Relaxed structures from a DFT study of Mo(CO)6 adsorbed on Co(0001), with a full layer of H in fcc hollows

They can include metastable forms and reference structures, such as a clean host or a free molecule. Learned potentials proposed many of the starting structures, and made any amorphous part.

A slab (6 C, 64 Co, 16 H, 1 Mo and 6 O atoms, net moment 115.7 μB), relaxed in r2SCAN+rVV10 with the first 32 atoms held:
93
Lattice="9.8533 0 0 -4.9267 8.5332 0 0 0 28" pbc="T T F"
Co 0 1.422 5
Co 2.463 1.422 5
Co 4.927 1.422 5
Co 7.39 1.422 5
Co -1.232 3.555 5
Co 1.232 3.555 5
Co 3.695 3.555 5
Co 6.158 3.555 5
Co -2.463 5.689 5
Co 0 5.689 5
Co 2.463 5.689 5
Co 4.927 5.689 5
Co -3.695 7.822 5
Co -1.232 7.822 5
Co 1.232 7.822 5
Co 3.695 7.822 5
Co 1.232 0.711 7.001
Co 3.695 0.711 7.001
Co 6.158 0.711 7.001
Co 8.622 0.711 7.001
Co 0 2.844 7.001
Co 2.463 2.844 7.001
Co 4.927 2.844 7.001
Co 7.39 2.844 7.001
Co -1.232 4.978 7.001
Co 1.232 4.978 7.001
Co 3.695 4.978 7.001
Co 6.158 4.978 7.001
Co -2.463 7.111 7.001
Co 0 7.111 7.001
Co 2.463 7.111 7.001
Co 4.927 7.111 7.001
Co -0.028 1.437 9.054
Co 2.438 1.438 9.053
Co 4.9 1.436 9.054
Co 7.363 1.437 9.054
Co -1.258 3.571 9.053
Co 1.205 3.569 9.053
Co 3.667 3.571 9.054
Co 6.132 3.571 9.053
Co -2.49 5.704 9.054
Co -0.027 5.704 9.053
Co 2.438 5.705 9.054
Co 4.9 5.703 9.054
Co -3.721 7.836 9.053
Co -1.259 7.838 9.054
Co 1.205 7.837 9.054
Co 3.669 7.838 9.054
Co 1.208 0.729 11.025
Co 3.673 0.725 11.038
Co 6.132 0.721 11.037
Co 8.591 0.73 11.036
Co -0.028 2.855 11.037
Co 2.437 2.861 11.044
Co 4.898 2.858 11.024
Co 7.37 2.86 11.037
Co -1.262 4.995 11.035
Co 1.211 4.989 11.025
Co 3.666 4.995 11.04
Co 6.136 4.995 11.035
Co -2.488 7.122 11.038
Co -0.031 7.13 11.036
Co 2.443 7.128 11.036
Co 4.899 7.119 11.035
H 9.825 0.009 11.94
H 6.141 2.144 11.945
H -0.029 4.277 11.944
H 4.903 4.287 11.947
H 1.207 6.419 11.941
H 2.446 0.009 11.951
H 4.903 0.016 11.972
H 7.368 0.013 11.967
H 3.663 2.141 11.96
H 8.603 2.145 11.975
H 1.209 2.156 11.963
H 2.451 4.274 11.97
H 7.364 4.277 11.966
H -1.251 6.41 11.969
H 3.67 6.409 11.972
H 6.137 6.417 11.966
O 1.127 0.465 14.488
O 5.092 2.947 14.487
O 0.963 5.145 14.489
C 1.589 1.337 15.062
C 4.107 2.912 15.063
C 1.486 4.307 15.063
Mo 2.393 2.852 16.198
C 3.276 1.431 17.389
C 0.72 2.794 17.387
C 3.178 4.329 17.389
O 3.764 0.643 18.053
O -0.208 2.763 18.05
O 3.614 5.148 18.052

A slab (6 C, 64 Co, 16 H, 1 Mo and 6 O atoms, net moment 115.7 μB), relaxed in r2SCAN+rVV10 with the first 32 atoms held:
93
Lattice="9.8533 0 0 -4.9267 8.5332 0 0 0 28" pbc="T T F"
Co 0 1.422 5
Co 2.463 1.422 5
Co 4.927 1.422 5
Co 7.39 1.422 5
Co -1.232 3.555 5
Co 1.232 3.555 5
Co 3.695 3.555 5
Co 6.158 3.555 5
Co -2.463 5.689 5
Co 0 5.689 5
Co 2.463 5.689 5
Co 4.927 5.689 5
Co -3.695 7.822 5
Co -1.232 7.822 5
Co 1.232 7.822 5
Co 3.695 7.822 5
Co 1.232 0.711 7.001
Co 3.695 0.711 7.001
Co 6.158 0.711 7.001
Co 8.622 0.711 7.001
Co 0 2.844 7.001
Co 2.463 2.844 7.001
Co 4.927 2.844 7.001
Co 7.39 2.844 7.001
Co -1.232 4.978 7.001
Co 1.232 4.978 7.001
Co 3.695 4.978 7.001
Co 6.158 4.978 7.001
Co -2.463 7.111 7.001
Co 0 7.111 7.001
Co 2.463 7.111 7.001
Co 4.927 7.111 7.001
Co -0.025 1.437 9.054
Co 2.438 1.435 9.053
Co 4.901 1.437 9.054
Co 7.366 1.437 9.053
Co -1.257 3.571 9.055
Co 1.206 3.57 9.053
Co 3.671 3.571 9.053
Co 6.133 3.569 9.054
Co -2.488 5.702 9.053
Co -0.026 5.704 9.054
Co 2.438 5.703 9.053
Co 4.902 5.704 9.053
Co -3.721 7.837 9.053
Co -1.256 7.838 9.053
Co 1.206 7.836 9.054
Co 3.669 7.837 9.053
Co 1.204 0.724 11.038
Co 3.671 0.728 11.042
Co 6.131 0.725 11.025
Co 8.603 0.726 11.037
Co -0.027 2.861 11.037
Co 2.442 2.854 11.025
Co 4.899 2.862 11.041
Co 7.368 2.861 11.035
Co -1.255 4.99 11.04
Co 1.201 4.997 11.034
Co 3.677 4.995 11.033
Co 6.132 4.986 11.035
Co -2.485 7.127 11.025
Co -0.022 7.124 11.04
Co 2.438 7.12 11.037
Co 4.897 7.13 11.036
H 7.374 0.01 11.944
H 6.137 2.153 11.949
H 2.441 4.286 11.934
H 6.131 6.409 11.939
H 2.441 0.023 11.956
H 4.896 0.007 11.96
H 9.837 0.011 11.975
H 1.206 2.144 11.953
H 3.683 2.142 11.97
H 8.597 2.144 11.965
H -0.018 4.276 11.969
H 4.903 4.275 11.973
H 7.37 4.283 11.966
H -1.249 6.409 11.958
H 1.21 6.416 11.972
H 3.674 6.412 11.966
O 6.273 0.758 14.497
O 2.317 3.257 14.499
O -2.787 7.117 14.5
C 5.289 0.798 15.075
C 2.78 2.387 15.074
C -2.264 7.953 15.077
Mo 3.577 0.87 16.211
C 1.905 0.946 17.4
C 4.478 2.282 17.399
C -0.581 7.921 17.407
O 0.977 0.99 18.063
O 4.981 3.063 18.062
O -0.158 7.099 18.075

A slab (6 C, 64 Co, 16 H, 1 Mo and 6 O atoms, net moment 115.7 μB), relaxed in r2SCAN+rVV10 with the first 32 atoms held:
93
Lattice="9.8533 0 0 -4.9267 8.5332 0 0 0 28" pbc="T T F"
Co 0 1.422 5
Co 2.463 1.422 5
Co 4.927 1.422 5
Co 7.39 1.422 5
Co -1.232 3.555 5
Co 1.232 3.555 5
Co 3.695 3.555 5
Co 6.158 3.555 5
Co -2.463 5.689 5
Co 0 5.689 5
Co 2.463 5.689 5
Co 4.927 5.689 5
Co -3.695 7.822 5
Co -1.232 7.822 5
Co 1.232 7.822 5
Co 3.695 7.822 5
Co 1.232 0.711 7.001
Co 3.695 0.711 7.001
Co 6.158 0.711 7.001
Co 8.622 0.711 7.001
Co 0 2.844 7.001
Co 2.463 2.844 7.001
Co 4.927 2.844 7.001
Co 7.39 2.844 7.001
Co -1.232 4.978 7.001
Co 1.232 4.978 7.001
Co 3.695 4.978 7.001
Co 6.158 4.978 7.001
Co -2.463 7.111 7.001
Co 0 7.111 7.001
Co 2.463 7.111 7.001
Co 4.927 7.111 7.001
Co -0.025 1.438 9.053
Co 2.439 1.437 9.053
Co 4.902 1.437 9.053
Co 7.366 1.438 9.053
Co -1.256 3.571 9.055
Co 1.207 3.571 9.053
Co 3.67 3.571 9.054
Co 6.133 3.57 9.053
Co -2.487 5.704 9.055
Co -0.025 5.704 9.056
Co 2.438 5.704 9.054
Co 4.903 5.704 9.053
Co -3.719 7.836 9.054
Co -1.256 7.837 9.054
Co 1.206 7.836 9.054
Co 3.67 7.837 9.052
Co 1.207 0.723 11.023
Co 3.67 0.734 11.042
Co 6.136 0.723 11.022
Co 8.598 0.729 11.039
Co -0.03 2.86 11.037
Co 2.448 2.857 11.037
Co 4.894 2.856 11.039
Co 7.372 2.86 11.036
Co -1.255 4.992 11.036
Co 1.205 4.995 11.04
Co 3.671 4.993 11.023
Co 6.137 4.995 11.038
Co -2.489 7.123 11.038
Co -0.022 7.122 11.038
Co 2.436 7.125 11.037
Co 4.906 7.126 11.035
H 1.211 2.155 11.94
H 6.136 2.156 11.941
H 4.914 4.274 11.95
H 3.674 6.421 11.948
H 2.451 0.01 11.953
H 4.897 0.01 11.951
H 7.376 0.009 11.954
H 9.827 0.011 11.956
H 3.675 2.145 11.992
H 8.601 2.141 11.975
H -0.019 4.279 11.966
H 2.435 4.275 11.952
H 7.368 4.279 11.964
H -1.253 6.414 11.964
H 1.214 6.414 11.974
H 6.134 6.413 11.971
O 6.092 0.91 14.476
O 1.407 0.965 14.482
O 3.779 4.997 14.469
C 5.242 1.418 15.045
C 3.776 4.009 15.041
C 2.27 1.45 15.051
Mo 3.768 2.296 16.178
C 3.759 0.63 17.377
C 5.229 3.122 17.361
C 2.333 3.152 17.371
O 1.538 3.629 18.037
O 6.039 3.58 18.021
O -1.171 8.239 18.047

A slab (6 C, 64 Co, 16 H, 1 Mo and 6 O atoms, net moment 115.7 μB), relaxed in r2SCAN+rVV10 with the first 32 atoms held:
93
Lattice="9.8533 0 0 -4.9267 8.5332 0 0 0 28" pbc="T T F"
Co 0 1.422 5
Co 2.463 1.422 5
Co 4.927 1.422 5
Co 7.39 1.422 5
Co -1.232 3.555 5
Co 1.232 3.555 5
Co 3.695 3.555 5
Co 6.158 3.555 5
Co -2.463 5.689 5
Co 0 5.689 5
Co 2.463 5.689 5
Co 4.927 5.689 5
Co -3.695 7.822 5
Co -1.232 7.822 5
Co 1.232 7.822 5
Co 3.695 7.822 5
Co 1.232 0.711 7.001
Co 3.695 0.711 7.001
Co 6.158 0.711 7.001
Co 8.622 0.711 7.001
Co 0 2.844 7.001
Co 2.463 2.844 7.001
Co 4.927 2.844 7.001
Co 7.39 2.844 7.001
Co -1.232 4.978 7.001
Co 1.232 4.978 7.001
Co 3.695 4.978 7.001
Co 6.158 4.978 7.001
Co -2.463 7.111 7.001
Co 0 7.111 7.001
Co 2.463 7.111 7.001
Co 4.927 7.111 7.001
Co -0.023 1.436 9.053
Co 2.44 1.435 9.053
Co 4.903 1.436 9.053
Co 7.365 1.436 9.054
Co -1.255 3.567 9.053
Co 1.207 3.57 9.053
Co 3.672 3.569 9.053
Co 6.135 3.569 9.054
Co -2.487 5.701 9.052
Co -0.024 5.702 9.053
Co 2.439 5.702 9.053
Co 4.904 5.702 9.054
Co -3.72 7.837 9.052
Co -1.255 7.836 9.051
Co 1.209 7.837 9.053
Co 3.671 7.834 9.053
Co 1.215 0.727 11.039
Co 3.674 0.719 11.037
Co 6.131 0.725 11.041
Co 8.597 0.725 11.024
Co -0.02 2.859 11.042
Co 2.435 2.856 11.026
Co 4.91 2.857 11.034
Co 7.365 2.858 11.039
Co -1.252 4.982 11.029
Co 1.205 4.993 11.039
Co 3.674 4.994 11.033
Co 6.136 4.992 11.04
Co -2.495 7.129 11.027
Co -0.015 7.128 11.028
Co 2.441 7.121 11.038
Co 4.906 7.118 11.036
H 9.843 0.006 11.94
H 3.68 2.14 11.942
H 2.444 4.284 11.946
H -1.25 6.409 11.921
H 2.446 0.017 11.968
H 4.903 0.013 11.97
H 7.365 0.007 11.952
H 1.203 2.139 11.971
H 6.143 2.142 11.971
H 8.603 2.151 11.955
H -0.016 4.278 11.972
H 4.904 4.277 11.962
H 7.369 4.279 11.964
H 1.212 6.408 11.967
H 3.676 6.417 11.968
H 6.139 6.409 11.969
O 8.868 0.552 14.496
O 2.906 3.102 14.497
O -1.709 6.958 14.491
C 0.002 0.592 15.068
C 2.476 2.213 15.071
C -2.263 7.779 15.06
Mo 1.717 0.671 16.2
C 3.399 0.748 17.376
C 0.809 2.065 17.403
C -3.968 7.705 17.38
O 4.337 0.785 18.025
O 5.458 6.875 18.036
O 0.306 2.841 18.071

The free adsorbate (6 C, 1 Mo and 6 O atoms), relaxed in r2SCAN+rVV10:
13
pbc="F F F"
Mo 0 0 -0.001
C -0.887 1.423 -1.187
O -1.38 2.215 -1.845
C -0.788 -1.481 -1.188
O -1.226 -2.304 -1.845
C -1.676 -0.058 1.185
O -2.607 -0.09 1.844
C 1.677 0.058 -1.186
O 2.61 0.09 -1.843
C 0.787 1.48 1.187
O 1.224 2.302 1.847
C 0.887 -1.423 1.186
O 1.38 -2.213 1.846

A slab (6 C, 64 Co, 16 H, 1 Mo and 6 O atoms, net moment 98.7 μB), relaxed in rev-vdW-DF2 with the first 32 atoms held:
93
Lattice="9.8918 0 0 -4.9459 8.5665 0 0 0 28.1092" pbc="T T F"
Co 0 1.428 5.019
Co 2.473 1.428 5.019
Co 4.946 1.428 5.019
Co 7.419 1.428 5.019
Co -1.237 3.569 5.019
Co 1.237 3.569 5.019
Co 3.709 3.569 5.019
Co 6.182 3.569 5.019
Co -2.473 5.711 5.019
Co 0 5.711 5.019
Co 2.473 5.711 5.019
Co 4.946 5.711 5.019
Co -3.709 7.853 5.019
Co -1.237 7.853 5.019
Co 1.237 7.853 5.019
Co 3.709 7.853 5.019
Co 1.237 0.714 7.028
Co 3.709 0.714 7.028
Co 6.182 0.714 7.028
Co 8.656 0.714 7.028
Co 0 2.855 7.028
Co 2.473 2.855 7.028
Co 4.946 2.855 7.028
Co 7.419 2.855 7.028
Co -1.237 4.997 7.028
Co 1.237 4.997 7.028
Co 3.709 4.997 7.028
Co 6.182 4.997 7.028
Co -2.473 7.139 7.028
Co 0 7.139 7.028
Co 2.473 7.139 7.028
Co 4.946 7.139 7.028
Co -0.002 1.428 9.047
Co 2.472 1.429 9.048
Co 4.945 1.428 9.048
Co 7.417 1.428 9.048
Co -1.238 3.57 9.047
Co 1.235 3.569 9.047
Co 3.708 3.57 9.047
Co 6.182 3.57 9.048
Co -2.474 5.712 9.047
Co -0.002 5.712 9.048
Co 2.472 5.712 9.047
Co 4.944 5.711 9.048
Co -3.711 7.853 9.048
Co -1.238 7.853 9.048
Co 1.235 7.853 9.049
Co 3.708 7.853 9.048
Co 1.235 0.715 11.025
Co 3.707 0.714 11.031
Co 6.18 0.715 11.031
Co 8.652 0.715 11.03
Co -0.003 2.856 11.029
Co 2.47 2.857 11.031
Co 4.944 2.856 11.025
Co 7.418 2.856 11.031
Co -1.24 4.998 11.028
Co 1.236 4.998 11.025
Co 3.707 4.999 11.03
Co 6.181 5 11.029
Co -2.474 7.139 11.031
Co -0.003 7.141 11.029
Co 2.471 7.14 11.031
Co 4.943 7.138 11.029
H 9.884 0.001 11.945
H -0.008 4.284 11.944
H 4.941 4.29 11.946
H 1.231 6.429 11.948
H 2.47 0.001 11.95
H 4.94 0.005 11.955
H 7.414 0.003 11.954
H -1.239 2.144 11.955
H 1.231 2.15 11.951
H 3.699 2.142 11.95
H 6.179 2.144 11.95
H 2.472 4.283 11.954
H 7.412 4.285 11.954
H -1.24 6.426 11.954
H 3.704 6.426 11.955
H 6.178 6.43 11.954
O 1.057 0.487 14.596
O 4.902 3.101 14.592
O 0.712 5.142 14.59
C 1.478 1.373 15.196
C 3.924 3.035 15.193
C 1.261 4.33 15.191
Mo 2.219 2.916 16.343
C 3.159 1.532 17.539
C 0.547 2.796 17.535
C 2.949 4.427 17.532
O 3.685 0.76 18.209
O -0.385 2.73 18.205
O 3.355 5.27 18.2

A slab (6 C, 64 Co, 16 H, 1 Mo and 6 O atoms, net moment 100.6 μB), relaxed in vdW-DF2 with the first 32 atoms held:
93
Lattice="10.2031 0 0 -5.1016 8.8362 0 0 0 28.994" pbc="T T F"
Co 0 1.472 5.178
Co 2.55 1.472 5.178
Co 5.102 1.472 5.178
Co 7.652 1.472 5.178
Co -1.276 3.681 5.178
Co 1.276 3.681 5.178
Co 3.826 3.681 5.178
Co 6.377 3.681 5.178
Co -2.55 5.891 5.178
Co 0 5.891 5.178
Co 2.55 5.891 5.178
Co 5.102 5.891 5.178
Co -3.826 8.1 5.178
Co -1.276 8.1 5.178
Co 1.276 8.1 5.178
Co 3.826 8.1 5.178
Co 1.276 0.736 7.25
Co 3.826 0.736 7.25
Co 6.377 0.736 7.25
Co 8.928 0.736 7.25
Co 0 2.945 7.25
Co 2.55 2.945 7.25
Co 5.102 2.945 7.25
Co 7.652 2.945 7.25
Co -1.276 5.155 7.25
Co 1.276 5.155 7.25
Co 3.826 5.155 7.25
Co 6.377 5.155 7.25
Co -2.55 7.363 7.25
Co 0 7.363 7.25
Co 2.55 7.363 7.25
Co 5.102 7.363 7.25
Co -0.004 1.474 9.332
Co 2.549 1.475 9.332
Co 5.099 1.474 9.333
Co 7.649 1.474 9.334
Co -1.278 3.683 9.332
Co 1.272 3.683 9.332
Co 3.822 3.684 9.332
Co 6.375 3.684 9.333
Co -2.554 5.893 9.332
Co -0.004 5.893 9.333
Co 2.548 5.894 9.332
Co 5.098 5.893 9.333
Co -3.829 8.101 9.333
Co -1.278 8.102 9.333
Co 1.273 8.102 9.334
Co 3.823 8.102 9.334
Co 1.27 0.74 11.373
Co 3.823 0.739 11.38
Co 6.372 0.739 11.382
Co 8.923 0.74 11.381
Co -0.006 2.947 11.379
Co 2.546 2.949 11.381
Co 5.096 2.947 11.373
Co 7.649 2.948 11.381
Co -1.283 5.157 11.378
Co 1.272 5.157 11.372
Co 3.82 5.159 11.379
Co 6.374 5.16 11.378
Co -2.554 7.364 11.379
Co -0.006 7.368 11.38
Co 2.547 7.366 11.381
Co 5.096 7.365 11.381
H 2.546 0.003 12.261
H 5.092 0.007 12.277
H 7.644 0.005 12.274
H 10.193 0.003 12.267
H 1.268 2.221 12.272
H 3.812 2.212 12.273
H 6.37 2.214 12.268
H 8.922 2.215 12.276
H -0.012 4.42 12.26
H 2.547 4.419 12.273
H 5.092 4.428 12.26
H 7.642 4.422 12.274
H -1.282 6.63 12.274
H 1.266 6.634 12.266
H 3.817 6.63 12.277
H 6.369 6.635 12.274
O 1.507 0.489 14.942
O 5.227 3.378 14.944
O 0.858 5.155 14.934
C 1.457 4.385 15.545
C 1.875 1.394 15.551
C 4.257 3.249 15.551
Mo 2.529 3.012 16.73
C 0.827 2.771 17.947
C 3.169 4.609 17.943
C 3.587 1.664 17.953
O 4.165 0.929 18.622
O -0.101 2.637 18.613
O 3.519 5.483 18.606
